Relaxed structures: P-6m2 WC(11-20) on I4/mcm Mo5Si3(110)

5 cells of WC(11-20) on 2 of Mo5Si3(110), with [1-100] along [001]; the film is strained by −2.8% and −3.8% in the plane and +1.9% along its normal. The learned potential PET-MAD placed the film on the substrate, for up to three pairs of terminations. DFT then relaxed up to 6 Å on each side of the interface, with the rest of the substrate held and the rest of the film rigid, and the same atoms of each slab alone.

The interface (40 C, 40 Mo, 24 Si and 40 W atoms), relaxed in r2SCAN+rVV10:
144
Lattice="4.892 0 0 0 13.6239 0 0 0 38.4" pbc="T T F"
Si 3.665 0 6.839
Si 1.219 6.812 6.839
Si 0.009 3.402 7.725
Si 2.455 10.214 7.725
Mo 2.473 2.051 7.787
Mo 2.422 4.764 7.791
Mo 0.027 8.863 7.787
Mo 4.868 11.575 7.791
Mo 0.1 1.019 8.702
Mo 4.795 5.789 8.707
Mo 2.546 7.831 8.702
Mo 2.349 12.601 8.707
Si 2.474 1.111 10.099
Mo 1.213 3.414 10.094
Mo 3.679 3.398 10.09
Si 2.417 5.704 10.1
Si 0.029 7.923 10.099
Mo 1.234 10.21 10.09
Mo 3.659 10.226 10.094
Si 4.863 12.516 10.1
Mo 4.891 1.002 11.44
Mo 0.001 5.812 11.441
Mo 2.445 7.814 11.44
Mo 2.447 12.624 11.441
Si 0 3.406 12.357
Si 2.446 10.218 12.357
Mo 2.446 2.048 12.482
Mo 2.446 4.764 12.482
Mo 0 8.86 12.482
Mo 0 11.576 12.482
Si 1.223 0 13.484
Si 3.669 0 13.484
Si 1.223 6.812 13.484
Si 3.669 6.812 13.484
Mo 0 2.048 14.486
Mo 0 4.764 14.486
Mo 2.446 8.86 14.486
Mo 2.446 11.576 14.486
Si 2.479 3.405 14.56
Si 4.843 10.219 14.634
Mo 2.465 0.977 15.516
Mo 2.469 5.834 15.515
Mo 4.887 7.857 15.567
Mo 0 12.581 15.569
Si 0.065 1.08 16.824
Mo 1.291 3.409 16.768
Mo 3.725 3.408 16.798
Si 0.068 5.738 16.824
Mo 1.16 10.216 16.91
Si 2.402 7.964 16.981
Mo 3.582 10.218 16.98
Si 2.405 12.473 16.981
Mo 2.54 1.045 18.153
Mo 2.542 5.769 18.152
Mo 4.79 7.744 18.444
Mo 4.79 12.695 18.442
Mo 0.066 2.129 19.044
Mo 0.067 4.682 19.042
Si 2.488 3.407 19.16
Si 4.805 10.22 19.204
Mo 2.189 8.876 19.517
Mo 2.191 11.562 19.515
Si 1.441 0.327 20.217
Si 1.445 6.481 20.218
C 2.607 10.219 21.236
W 4.113 0.689 21.282
W 4.114 6.125 21.281
C 2.569 7.567 21.308
W 4.244 8.847 21.287
W 4.244 11.591 21.288
C 2.569 12.871 21.308
W 4.135 3.407 21.35
C 2.593 2.033 21.499
C 2.592 4.783 21.497
W 1.701 0.674 22.806
C 0.055 2.027 22.787
W 1.711 3.408 22.817
C 0.055 4.787 22.787
W 1.701 6.141 22.807
C 0.08 7.51 22.768
W 1.762 8.873 22.756
C 0.112 10.219 22.754
W 1.762 11.566 22.756
C 0.08 12.929 22.769
W 4.164 0.675 24.277
C 2.516 2.038 24.286
W 4.157 3.407 24.292
C 2.516 4.777 24.287
W 4.164 6.14 24.276
C 2.526 7.506 24.261
W 4.188 8.86 24.256
C 2.537 10.219 24.252
W 4.188 11.579 24.256
C 2.526 12.932 24.261
W 1.718 0.677 25.747
W 1.718 6.137 25.747
C 0.076 7.502 25.749
W 1.728 8.86 25.74
C 0.08 10.219 25.745
W 1.728 11.579 25.74
C 0.076 12.937 25.749
C 0.073 2.04 25.753
W 1.714 3.407 25.755
C 0.073 4.775 25.754
W 4.165 0.683 27.226
C 2.516 2.044 27.228
W 4.165 3.408 27.226
C 2.516 4.769 27.228
W 4.165 6.133 27.226
C 2.516 7.494 27.228
W 4.165 8.857 27.226
C 2.516 10.219 27.228
W 4.165 11.582 27.226
C 2.516 12.943 27.228
W 1.722 0.683 28.703
C 0.074 2.043 28.698
W 1.722 3.408 28.703
C 0.074 4.768 28.698
W 1.722 6.133 28.703
C 0.074 7.493 28.698
W 1.722 8.857 28.703
C 0.074 10.218 28.698
W 1.722 11.582 28.703
C 0.074 12.943 28.698
W 4.176 0.683 30.206
C 2.524 2.043 30.195
W 4.176 3.408 30.206
C 2.524 4.768 30.195
W 4.176 6.133 30.206
C 2.524 7.492 30.195
W 4.176 8.858 30.206
C 2.524 10.217 30.195
W 4.176 11.583 30.206
C 2.524 12.942 30.195
C 0.178 2.042 31.514
C 0.178 4.767 31.514
C 0.178 7.492 31.514
C 0.178 10.216 31.514
C 0.178 12.941 31.514
W 1.653 0.683 31.592
W 1.653 3.407 31.592
W 1.653 6.132 31.592
W 1.653 8.857 31.592
W 1.653 11.582 31.592

The strained slab of P-6m2 WC(11-20) alone (40 C and 40 W atoms), relaxed in r2SCAN+rVV10:
80
Lattice="4.892 0 0 0 13.6239 0 0 0 24" pbc="T T F"
W 4.125 0.686 6.9
C 2.628 2.048 6.941
W 4.125 3.411 6.9
C 2.628 4.773 6.941
W 4.125 6.136 6.9
C 2.628 7.498 6.941
W 4.125 8.861 6.9
C 2.628 10.223 6.941
W 4.125 11.585 6.9
C 2.628 12.947 6.941
W 1.745 0.686 8.303
C 0.101 2.048 8.31
W 1.745 3.411 8.303
C 0.101 4.773 8.31
W 1.745 6.136 8.303
C 0.101 7.498 8.31
W 1.745 8.86 8.303
C 0.101 10.223 8.31
W 1.745 11.585 8.303
C 0.101 12.947 8.31
W 4.181 0.686 9.793
C 2.533 2.048 9.792
W 4.181 3.411 9.793
C 2.533 4.773 9.791
W 4.181 6.136 9.793
C 2.533 7.498 9.792
W 4.181 8.86 9.793
C 2.533 10.223 9.792
W 4.181 11.585 9.793
C 2.533 12.947 9.792
W 1.731 0.686 11.266
C 0.086 2.048 11.27
W 1.731 3.411 11.266
C 0.086 4.773 11.27
W 1.731 6.136 11.266
C 0.086 7.498 11.27
W 1.731 8.86 11.266
C 0.086 10.223 11.27
W 1.731 11.585 11.266
C 0.086 12.947 11.27
W 4.177 0.686 12.745
C 2.529 2.047 12.747
W 4.177 3.411 12.745
C 2.529 4.772 12.747
W 4.177 6.136 12.745
C 2.529 7.497 12.747
W 4.177 8.861 12.745
C 2.529 10.222 12.747
W 4.177 11.586 12.745
C 2.529 12.947 12.747
W 1.734 0.686 14.222
C 0.086 2.047 14.217
W 1.734 3.411 14.222
C 0.086 4.771 14.217
W 1.734 6.136 14.222
C 0.086 7.496 14.217
W 1.734 8.861 14.222
C 0.086 10.221 14.217
W 1.734 11.585 14.222
C 0.086 12.946 14.217
W 4.189 0.687 15.725
C 2.536 2.046 15.714
W 4.189 3.412 15.725
C 2.536 4.771 15.714
W 4.189 6.136 15.725
C 2.536 7.496 15.714
W 4.189 8.861 15.725
C 2.536 10.22 15.714
W 4.189 11.586 15.725
C 2.536 12.945 15.714
C 0.19 2.046 17.033
C 0.19 4.77 17.033
C 0.19 7.495 17.033
C 0.19 10.22 17.033
C 0.19 12.945 17.033
W 1.665 0.686 17.111
W 1.665 3.411 17.111
W 1.665 6.135 17.111
W 1.665 8.86 17.111
W 1.665 11.585 17.111

The interface (40 C, 40 Mo, 24 Si and 40 W atoms), relaxed in r2SCAN+rVV10:
144
Lattice="4.892 0 0 0 13.6239 0 0 0 38.4" pbc="T T F"
Si 1.218 0.002 6.905
Si 3.665 0.004 6.898
Si 1.219 6.816 6.898
Si 3.664 6.814 6.905
Mo 2.448 2.065 7.933
Si 0.001 3.407 7.919
Mo 2.444 4.755 7.932
Mo 0.002 8.877 7.933
Si 2.447 10.219 7.919
Mo 4.89 11.567 7.932
Mo 4.889 1.036 8.91
Mo 0.001 5.777 8.911
Mo 2.443 7.848 8.91
Mo 2.447 12.589 8.911
Si 2.442 1.108 10.292
Mo 1.218 3.407 10.306
Mo 3.669 3.405 10.306
Si 2.448 5.706 10.293
Si 4.888 7.92 10.292
Mo 1.223 10.217 10.306
Mo 3.664 10.219 10.306
Si 0.002 12.518 10.293
Mo 0 1.003 11.658
Mo 0.001 5.81 11.657
Mo 2.446 7.815 11.658
Mo 2.447 12.622 11.657
Si 0 3.406 12.566
Si 2.446 10.218 12.566
Mo 2.446 2.048 12.691
Mo 2.446 4.764 12.691
Mo 0 8.86 12.691
Mo 0 11.576 12.691
Si 1.223 0 13.693
Si 3.669 0 13.693
Si 1.223 6.812 13.693
Si 3.669 6.812 13.693
Mo 4.875 2.038 14.664
Mo 4.875 4.774 14.664
Mo 2.495 8.836 14.732
Mo 2.496 11.6 14.732
Si 2.421 3.406 14.767
Si 4.886 10.218 14.831
Mo 2.437 0.96 15.764
Mo 2.438 5.853 15.764
Mo 0.038 7.851 15.772
Mo 0.038 12.585 15.772
Si 4.85 1.083 16.983
Mo 1.171 3.406 16.991
Mo 3.597 3.406 17.003
Si 4.85 5.729 16.983
Mo 1.341 10.218 17.026
Si 2.543 7.98 17.208
Mo 3.773 10.218 17.195
Si 2.543 12.456 17.207
Mo 2.361 1.026 18.345
Mo 2.361 5.786 18.345
Mo 0.093 7.671 18.664
Mo 0.093 12.764 18.663
Mo 4.693 2.076 19.201
Mo 4.693 4.736 19.201
Si 0.412 10.218 19.249
Si 2.272 3.406 19.446
Mo 2.816 8.745 19.753
Mo 2.817 11.693 19.753
C 3.815 7.511 21.21
C 3.673 10.218 21.2
C 3.816 12.925 21.21
W 0.629 0.637 21.264
C 3.962 1.992 21.296
C 3.962 4.819 21.295
W 0.628 6.175 21.264
W 0.5 8.861 21.33
W 0.501 11.575 21.33
W 0.58 3.406 21.418
W 3.061 0.672 22.696
W 3.063 3.406 22.695
W 3.061 6.14 22.696
W 3.003 8.855 22.723
W 3.003 11.581 22.723
C 1.432 2.013 22.765
C 1.432 4.799 22.764
C 1.38 7.501 22.756
C 1.328 10.218 22.752
C 1.38 12.935 22.756
W 0.592 0.677 24.235
C 3.837 2.04 24.204
W 0.598 3.406 24.242
C 3.837 4.772 24.204
W 0.592 6.135 24.235
C 3.821 7.494 24.215
W 0.565 8.855 24.243
C 3.799 10.218 24.211
W 0.565 11.581 24.243
C 3.821 12.942 24.215
W 3.033 0.681 25.697
C 1.391 2.043 25.707
W 3.038 3.406 25.692
C 1.391 4.769 25.707
W 3.033 6.131 25.697
C 1.385 7.493 25.71
W 3.023 8.856 25.701
C 1.375 10.218 25.708
W 3.023 11.58 25.701
C 1.385 12.943 25.71
W 0.582 0.682 27.184
C 3.825 2.043 27.186
W 0.582 3.407 27.184
C 3.825 4.768 27.186
W 0.582 6.131 27.184
C 3.825 7.492 27.186
W 0.582 8.856 27.184
C 3.825 10.217 27.186
W 0.582 11.581 27.184
C 3.825 12.942 27.186
W 3.03 0.682 28.661
C 1.382 2.042 28.656
W 3.03 3.406 28.661
C 1.382 4.767 28.656
W 3.03 6.131 28.661
C 1.382 7.492 28.656
W 3.03 8.856 28.661
C 1.382 10.216 28.656
W 3.03 11.581 28.661
C 1.382 12.941 28.656
W 0.593 0.682 30.163
C 3.832 2.041 30.153
W 0.593 3.407 30.163
C 3.832 4.766 30.153
W 0.593 6.132 30.163
C 3.832 7.491 30.153
W 0.593 8.856 30.163
C 3.832 10.216 30.153
W 0.593 11.581 30.163
C 3.832 12.94 30.153
C 1.487 2.041 31.472
C 1.487 4.765 31.472
C 1.487 7.49 31.472
C 1.487 10.215 31.472
C 1.487 12.94 31.472
W 2.961 0.681 31.55
W 2.961 3.406 31.55
W 2.961 6.131 31.55
W 2.961 8.855 31.55
W 2.961 11.58 31.55

The interface (40 C, 40 Mo, 24 Si and 40 W atoms), relaxed in r2SCAN+rVV10:
144
Lattice="4.892 0 0 0 13.6239 0 0 0 38.4" pbc="T T F"
Si 0.003 3.407 6.966
Si 2.449 10.219 6.966
Mo 2.447 2.183 7.172
Mo 2.45 4.646 7.172
Mo 0.001 8.995 7.172
Mo 0.004 11.458 7.172
Mo 0.003 1.058 8.03
Mo 0.003 5.76 8.03
Mo 2.449 7.87 8.03
Mo 2.449 12.572 8.03
Si 2.443 1.102 9.382
Mo 1.21 3.409 9.378
Mo 3.682 3.406 9.378
Si 2.446 5.714 9.383
Si 4.889 7.914 9.382
Mo 1.236 10.218 9.378
Mo 3.656 10.221 9.378
Si 0 12.526 9.383
Mo 0.001 1.009 10.716
Mo 0.002 5.806 10.715
Mo 2.447 7.821 10.716
Mo 2.448 12.618 10.715
Si 4.891 3.407 11.669
Si 2.445 10.219 11.669
Mo 2.447 2.051 11.758
Mo 2.448 4.763 11.759
Mo 0.001 8.863 11.758
Mo 0.002 11.575 11.759
Si 1.223 0 12.765
Si 3.669 0 12.765
Si 1.223 6.812 12.765
Si 3.669 6.812 12.765
Mo 0 2.048 13.767
Mo 0 4.764 13.767
Mo 2.446 8.86 13.767
Mo 2.446 11.576 13.767
Si 2.446 3.406 13.892
Si 0 10.218 13.892
Mo 4.889 7.807 14.726
Mo 2.436 1.029 14.778
Mo 2.429 5.799 14.803
Mo 4.884 12.627 14.762
Mo 1.221 10.246 16.116
Si 2.458 12.543 16.101
Si 0.001 1.131 16.209
Mo 3.64 3.398 16.214
Si 4.829 5.657 16.193
Si 2.348 7.948 16.23
Mo 3.675 10.176 16.214
Mo 1.199 3.408 16.262
Mo 4.735 7.86 17.34
Mo 0.024 12.494 17.393
Mo 2.459 1.092 17.511
Mo 2.329 5.755 17.509
Mo 2.626 11.495 18.353
Si 0.558 9.979 18.627
Si 2.32 3.43 18.725
Mo 4.765 2.097 18.769
Mo 4.727 4.772 18.762
Si 1.391 7.5 19.175
Si 1.317 13.413 19.234
Si 3.64 6.919 19.42
Si 3.713 13.533 19.462
Mo 3.13 9.45 19.649
C 3.978 4.846 21.05
C 3.974 2.173 21.069
W 0.663 3.515 21.104
W 0.658 11.658 21.089
W 0.645 6.2 21.189
C 3.933 7.621 21.159
W 0.665 8.972 21.176
C 3.966 13.055 21.228
W 0.636 0.837 21.27
C 3.98 10.315 21.291
W 3.123 3.508 22.519
W 3.114 0.793 22.594
C 1.478 2.173 22.627
C 1.479 4.858 22.605
W 3.111 6.225 22.571
C 1.459 7.588 22.611
W 3.108 8.96 22.614
C 1.451 10.34 22.605
W 3.099 11.685 22.617
C 1.461 13.026 22.609
W 0.65 0.786 24.111
C 3.897 2.154 24.074
W 0.659 3.512 24.092
C 3.898 4.866 24.065
W 0.656 6.229 24.093
C 3.899 7.588 24.08
W 0.654 8.956 24.102
C 3.894 10.322 24.093
W 0.653 11.683 24.097
C 3.893 13.043 24.088
W 3.097 0.787 25.565
C 1.452 2.15 25.569
W 3.101 3.509 25.553
C 1.453 4.868 25.566
W 3.098 6.229 25.557
C 1.451 7.593 25.57
W 3.098 8.955 25.567
C 1.451 10.318 25.572
W 3.095 11.682 25.566
C 1.449 13.046 25.574
W 0.649 0.784 27.046
C 3.892 2.145 27.048
W 0.649 3.508 27.046
C 3.892 4.869 27.048
W 0.649 6.233 27.046
C 3.892 7.594 27.048
W 0.649 8.958 27.046
C 3.892 10.319 27.048
W 0.649 11.683 27.046
C 3.892 13.044 27.048
W 3.098 0.784 28.523
C 1.45 2.144 28.518
W 3.098 3.508 28.523
C 1.45 4.869 28.518
W 3.098 6.233 28.523
C 1.45 7.593 28.518
W 3.098 8.958 28.523
C 1.45 10.318 28.518
W 3.098 11.683 28.523
C 1.45 13.043 28.518
W 0.66 0.784 30.025
C 3.9 2.143 30.015
W 0.66 3.509 30.025
C 3.9 4.868 30.015
W 0.66 6.233 30.025
C 3.9 7.593 30.015
W 0.66 8.958 30.025
C 3.9 10.317 30.015
W 0.66 11.683 30.025
C 3.9 13.042 30.015
C 1.554 2.143 31.334
C 1.554 4.867 31.334
C 1.554 7.592 31.334
C 1.554 10.317 31.334
C 1.554 13.042 31.334
W 3.029 0.783 31.412
W 3.029 3.508 31.412
W 3.029 6.232 31.412
W 3.029 8.957 31.412
W 3.029 11.682 31.412
